Relaxed structures from a DFT study of HCN adsorbed on Ru(0001) precovered with 9.8 CH per nm²

They can include metastable forms and reference structures, such as a clean host or a free molecule. Learned potentials proposed many of the starting structures, and made any amorphous part.

A slab (C11H11NRu64), relaxed in rev-vdW-DF2 with the first 32 atoms held:
87
Lattice="10.8425 0 0 -5.4212 9.3898 0 0 0 22.5" pbc="T T F"
Ru 0 1.565 6
Ru 2.711 1.565 6
Ru 5.421 1.565 6
Ru 8.132 1.565 6
Ru -1.355 3.912 6
Ru 1.355 3.912 6
Ru 4.066 3.912 6
Ru 6.777 3.912 6
Ru -2.711 6.26 6
Ru 0 6.26 6
Ru 2.711 6.26 6
Ru 5.421 6.26 6
Ru -4.066 8.607 6
Ru -1.355 8.607 6
Ru 1.355 8.607 6
Ru 4.066 8.607 6
Ru 1.355 0.783 8.138
Ru 4.066 0.783 8.138
Ru 6.777 0.783 8.138
Ru 9.487 0.783 8.138
Ru 0 3.13 8.138
Ru 2.711 3.13 8.138
Ru 5.421 3.13 8.138
Ru 8.132 3.13 8.138
Ru -1.355 5.477 8.138
Ru 1.355 5.477 8.138
Ru 4.066 5.477 8.138
Ru 6.777 5.477 8.138
Ru -2.711 7.825 8.138
Ru 0 7.825 8.138
Ru 2.711 7.825 8.138
Ru 5.421 7.825 8.138
Ru 2.72 1.545 10.223
Ru 5.418 1.564 10.217
Ru -1.349 3.915 10.24
Ru 4.084 3.907 10.248
Ru -0.004 6.268 10.223
Ru 2.71 6.256 10.235
Ru 5.437 6.267 10.231
Ru -1.347 8.612 10.247
Ru 0.006 1.562 10.255
Ru 8.134 1.563 10.288
Ru 1.346 3.904 10.257
Ru 6.765 3.913 10.256
Ru -2.703 6.252 10.28
Ru -4.07 8.611 10.264
Ru 1.348 8.616 10.253
Ru 4.086 8.599 10.277
Ru 2.701 7.841 12.335
Ru 6.791 0.777 12.405
Ru -0.031 3.105 12.442
Ru 5.446 3.075 12.377
Ru 2.74 3.177 12.443
Ru 8.127 3.156 12.439
Ru 1.417 5.457 12.441
Ru 4.015 5.459 12.441
Ru 0.036 7.815 12.449
Ru 9.442 0.743 12.52
Ru 1.361 0.798 12.525
Ru 4.098 0.808 12.454
Ru -1.313 5.464 12.546
Ru 6.745 5.455 12.549
Ru -2.696 7.826 12.533
Ru 5.425 7.79 12.469
C -0.026 1.576 13.737
C 2.807 1.66 13.744
C 6.729 3.774 13.724
C -1.238 8.654 13.739
C -1.346 3.851 13.753
C 2.712 4.686 13.802
C -2.702 6.243 13.791
C 0.146 6.285 13.752
C 5.308 6.251 13.761
C -4.095 8.591 13.766
N 7.889 0.559 14.072
C 3.159 8.836 14.078
H -0.115 1.561 14.834
H 2.795 1.634 14.844
H 6.698 3.723 14.823
H -1.262 8.64 14.839
H -1.382 3.8 14.851
H 2.715 4.691 14.901
H -2.703 6.245 14.891
H 5.308 6.249 14.863
H 0.131 6.284 14.852
H -4.113 8.566 14.866
H 3.682 8.454 14.968

A slab (C11H11NRu64), relaxed in rev-vdW-DF2 with the first 32 atoms held:
87
Lattice="10.8425 0 0 -5.4212 9.3898 0 0 0 22.5" pbc="T T F"
Ru 0 1.565 6
Ru 2.711 1.565 6
Ru 5.421 1.565 6
Ru 8.132 1.565 6
Ru -1.355 3.912 6
Ru 1.355 3.912 6
Ru 4.066 3.912 6
Ru 6.777 3.912 6
Ru -2.711 6.26 6
Ru 0 6.26 6
Ru 2.711 6.26 6
Ru 5.421 6.26 6
Ru -4.066 8.607 6
Ru -1.355 8.607 6
Ru 1.355 8.607 6
Ru 4.066 8.607 6
Ru 1.355 0.783 8.138
Ru 4.066 0.783 8.138
Ru 6.777 0.783 8.138
Ru 9.487 0.783 8.138
Ru 0 3.13 8.138
Ru 2.711 3.13 8.138
Ru 5.421 3.13 8.138
Ru 8.132 3.13 8.138
Ru -1.355 5.477 8.138
Ru 1.355 5.477 8.138
Ru 4.066 5.477 8.138
Ru 6.777 5.477 8.138
Ru -2.711 7.825 8.138
Ru 0 7.825 8.138
Ru 2.711 7.825 8.138
Ru 5.421 7.825 8.138
Ru 5.429 1.564 10.24
Ru 1.348 3.922 10.239
Ru 6.799 3.917 10.227
Ru 2.722 6.241 10.238
Ru 5.43 6.258 10.23
Ru -1.345 8.592 10.222
Ru 1.347 8.597 10.243
Ru 0.005 1.574 10.263
Ru 2.705 1.551 10.253
Ru 8.122 1.575 10.253
Ru -1.363 3.896 10.279
Ru 4.063 3.922 10.251
Ru -2.707 6.258 10.268
Ru 0.016 6.264 10.254
Ru -4.069 8.599 10.261
Ru 4.087 8.607 10.294
Ru 6.806 0.744 12.334
Ru 1.327 0.767 12.434
Ru 4.101 0.835 12.443
Ru 2.767 3.087 12.442
Ru 5.372 3.127 12.437
Ru 4.121 5.514 12.381
Ru 5.44 7.773 12.402
Ru 9.434 0.781 12.498
Ru 0.022 3.127 12.531
Ru 8.108 3.129 12.501
Ru -1.342 5.481 12.535
Ru 1.401 5.488 12.528
Ru 6.748 5.472 12.466
Ru -2.702 7.857 12.537
Ru 0.003 7.851 12.455
Ru 2.728 7.867 12.456
C 0.018 1.513 13.731
C 6.676 3.911 13.736
C 2.875 6.304 13.702
C -4.147 8.602 13.713
C 4.077 2.346 13.8
C -1.378 3.893 13.774
C 1.471 3.871 13.76
C -2.76 6.258 13.764
C 0.046 6.319 13.761
C -1.264 8.709 13.754
N 7.846 0.826 14.042
C 3.083 9.069 14.111
H -0.04 1.451 14.828
H 6.731 3.897 14.835
H 2.949 6.281 14.801
H -4.263 8.582 14.808
H 4.085 2.345 14.899
H -1.42 3.879 14.873
H 1.493 3.856 14.86
H -2.783 6.228 14.863
H 0.019 6.351 14.861
H -1.271 8.696 14.854
H 3.585 8.746 15.039

A slab (C11H11NRu64), relaxed in rev-vdW-DF2 with the first 32 atoms held:
87
Lattice="10.8425 0 0 -5.4212 9.3898 0 0 0 22.5" pbc="T T F"
Ru 0 1.565 6
Ru 2.711 1.565 6
Ru 5.421 1.565 6
Ru 8.132 1.565 6
Ru -1.355 3.912 6
Ru 1.355 3.912 6
Ru 4.066 3.912 6
Ru 6.777 3.912 6
Ru -2.711 6.26 6
Ru 0 6.26 6
Ru 2.711 6.26 6
Ru 5.421 6.26 6
Ru -4.066 8.607 6
Ru -1.355 8.607 6
Ru 1.355 8.607 6
Ru 4.066 8.607 6
Ru 1.355 0.783 8.138
Ru 4.066 0.783 8.138
Ru 6.777 0.783 8.138
Ru 9.487 0.783 8.138
Ru 0 3.13 8.138
Ru 2.711 3.13 8.138
Ru 5.421 3.13 8.138
Ru 8.132 3.13 8.138
Ru -1.355 5.477 8.138
Ru 1.355 5.477 8.138
Ru 4.066 5.477 8.138
Ru 6.777 5.477 8.138
Ru -2.711 7.825 8.138
Ru 0 7.825 8.138
Ru 2.711 7.825 8.138
Ru 5.421 7.825 8.138
Ru 8.127 1.575 10.237
Ru 1.363 3.916 10.243
Ru -2.711 6.26 10.237
Ru 0.004 6.277 10.245
Ru 0.001 1.558 10.256
Ru 2.714 1.568 10.262
Ru 5.422 1.558 10.255
Ru -1.349 3.896 10.259
Ru 4.059 3.913 10.257
Ru 6.781 3.904 10.267
Ru 2.712 6.249 10.253
Ru 5.41 6.274 10.266
Ru -4.058 8.598 10.258
Ru -1.369 8.608 10.273
Ru 1.333 8.597 10.26
Ru 4.07 8.614 10.251
Ru -1.296 5.468 12.342
Ru 6.745 5.46 12.342
Ru 0.026 3.134 12.438
Ru 5.401 3.147 12.448
Ru 1.332 5.48 12.446
Ru -0.002 7.842 12.388
Ru 5.408 7.837 12.441
Ru 1.374 0.769 12.529
Ru 4.063 0.782 12.463
Ru 6.772 0.817 12.518
Ru 9.477 0.821 12.522
Ru 2.712 3.147 12.543
Ru 8.136 3.228 12.476
Ru 4.084 5.483 12.453
Ru -2.666 7.768 12.503
Ru 2.709 7.821 12.521
C 5.391 1.594 13.742
C 2.705 6.231 13.735
C -4.055 8.541 13.72
C 1.259 8.575 13.732
C 2.753 1.538 13.778
C 0.003 1.621 13.76
C 8.124 1.697 13.752
C 1.276 3.972 13.757
C 4.159 3.974 13.766
N -2.623 6.059 13.759
C 4.095 8.586 13.759
C 8.033 4.752 14.005
H 5.347 1.632 14.84
H 2.704 6.168 14.832
H -4.009 8.486 14.818
H 1.197 8.548 14.83
H 2.776 1.535 14.877
H 0.019 1.65 14.858
H 8.12 1.736 14.853
H 1.301 3.957 14.856
H 4.127 3.954 14.865
H 4.129 8.594 14.858
H 7.924 4.418 15.05

A slab (C11H11NRu64), relaxed in rev-vdW-DF2 with the first 32 atoms held:
87
Lattice="10.8425 0 0 -5.4212 9.3898 0 0 0 22.5" pbc="T T F"
Ru 0 1.565 6
Ru 2.711 1.565 6
Ru 5.421 1.565 6
Ru 8.132 1.565 6
Ru -1.355 3.912 6
Ru 1.355 3.912 6
Ru 4.066 3.912 6
Ru 6.777 3.912 6
Ru -2.711 6.26 6
Ru 0 6.26 6
Ru 2.711 6.26 6
Ru 5.421 6.26 6
Ru -4.066 8.607 6
Ru -1.355 8.607 6
Ru 1.355 8.607 6
Ru 4.066 8.607 6
Ru 1.355 0.783 8.138
Ru 4.066 0.783 8.138
Ru 6.777 0.783 8.138
Ru 9.487 0.783 8.138
Ru 0 3.13 8.138
Ru 2.711 3.13 8.138
Ru 5.421 3.13 8.138
Ru 8.132 3.13 8.138
Ru -1.355 5.477 8.138
Ru 1.355 5.477 8.138
Ru 4.066 5.477 8.138
Ru 6.777 5.477 8.138
Ru -2.711 7.825 8.138
Ru 0 7.825 8.138
Ru 2.711 7.825 8.138
Ru 5.421 7.825 8.138
Ru 0.003 1.569 10.239
Ru 5.421 1.565 10.245
Ru 8.138 1.581 10.245
Ru -2.712 6.275 10.245
Ru 5.411 6.265 10.248
Ru 4.07 8.612 10.24
Ru 2.713 1.559 10.263
Ru -1.347 3.92 10.252
Ru 1.34 3.905 10.261
Ru 4.063 3.907 10.252
Ru 6.772 3.916 10.264
Ru 0.021 6.269 10.258
Ru 2.712 6.256 10.279
Ru -4.051 8.603 10.265
Ru -1.359 8.598 10.279
Ru 1.355 8.613 10.259
Ru 1.344 0.751 12.38
Ru -0.006 3.109 12.381
Ru 5.389 3.121 12.441
Ru 8.154 3.194 12.437
Ru -2.713 7.828 12.373
Ru 5.428 7.864 12.445
Ru 4.049 0.758 12.456
Ru 6.779 0.82 12.524
Ru 9.511 0.829 12.456
Ru 2.689 3.103 12.532
Ru -1.356 5.474 12.465
Ru 1.344 5.468 12.526
Ru 4.071 5.469 12.524
Ru 6.771 5.473 12.466
Ru 0.008 7.846 12.455
Ru 2.72 7.848 12.527
C 2.642 1.398 13.732
C 5.382 1.575 13.741
C 8.22 1.695 13.733
C 1.247 3.829 13.74
C -0.022 6.304 13.731
C 5.444 6.314 13.721
C 4.165 8.693 13.75
C 4.097 3.877 13.769
N -2.707 6.244 13.828
C 2.71 6.267 13.781
C 1.323 8.626 13.768
C -2.718 4.915 14.042
H 2.597 1.401 14.83
H 5.321 1.594 14.839
H 8.201 1.709 14.834
H 1.175 3.798 14.838
H -0.098 6.291 14.828
H 5.508 6.308 14.819
H 4.132 8.67 14.849
H 4.107 3.859 14.868
H 2.707 6.268 14.88
H 1.305 8.597 14.867
H 8.118 4.494 15.056

A slab (C11H11NRu64), relaxed in rev-vdW-DF2 with the first 32 atoms held:
87
Lattice="10.8425 0 0 -5.4212 9.3898 0 0 0 22.5" pbc="T T F"
Ru 0 1.565 6
Ru 2.711 1.565 6
Ru 5.421 1.565 6
Ru 8.132 1.565 6
Ru -1.355 3.912 6
Ru 1.355 3.912 6
Ru 4.066 3.912 6
Ru 6.777 3.912 6
Ru -2.711 6.26 6
Ru 0 6.26 6
Ru 2.711 6.26 6
Ru 5.421 6.26 6
Ru -4.066 8.607 6
Ru -1.355 8.607 6
Ru 1.355 8.607 6
Ru 4.066 8.607 6
Ru 1.355 0.783 8.138
Ru 4.066 0.783 8.138
Ru 6.777 0.783 8.138
Ru 9.487 0.783 8.138
Ru 0 3.13 8.138
Ru 2.711 3.13 8.138
Ru 5.421 3.13 8.138
Ru 8.132 3.13 8.138
Ru -1.355 5.477 8.138
Ru 1.355 5.477 8.138
Ru 4.066 5.477 8.138
Ru 6.777 5.477 8.138
Ru -2.711 7.825 8.138
Ru 0 7.825 8.138
Ru 2.711 7.825 8.138
Ru 5.421 7.825 8.138
Ru 0.012 1.55 10.246
Ru 2.712 1.559 10.206
Ru -1.363 3.925 10.248
Ru 0.003 6.26 10.211
Ru 5.438 6.268 10.239
Ru 1.351 8.585 10.245
Ru 5.405 1.573 10.257
Ru 8.15 1.572 10.278
Ru 1.352 3.906 10.259
Ru 4.082 3.899 10.25
Ru 6.772 3.912 10.257
Ru -2.704 6.255 10.266
Ru 2.71 6.287 10.269
Ru -4.065 8.616 10.268
Ru -1.359 8.596 10.263
Ru 4.066 8.6 10.266
Ru 6.762 0.774 12.335
Ru 9.506 0.789 12.449
Ru -0.022 3.112 12.442
Ru 5.454 3.124 12.396
Ru 2.743 3.187 12.444
Ru 4.024 5.444 12.443
Ru 1.428 5.46 12.429
Ru 0.031 7.861 12.434
Ru 2.696 7.865 12.437
Ru 1.395 0.808 12.535
Ru 4.118 0.791 12.461
Ru 8.137 3.13 12.455
Ru -1.319 5.486 12.523
Ru 6.767 5.464 12.536
Ru -2.715 7.821 12.464
Ru 5.409 7.819 12.537
C -0.019 1.601 13.749
C 2.817 1.652 13.738
C 6.739 3.799 13.732
C -1.334 3.864 13.745
C 0.122 6.28 13.703
C 3.985 8.635 13.721
C 2.707 4.699 13.8
C 5.338 6.205 13.768
C -2.68 6.299 13.768
C -4.009 8.602 13.771
N 0.77 8.94 14.042
C 5.418 0.623 14.074
H -0.064 1.595 14.848
H 2.849 1.662 14.838
H -1.354 3.834 14.844
H 6.69 3.781 14.833
H 0.161 6.384 14.797
H 3.882 8.594 14.816
H 2.703 4.704 14.9
H 5.309 6.192 14.867
H -2.702 6.312 14.868
H -4.011 8.573 14.87
H 5.394 1.273 14.966
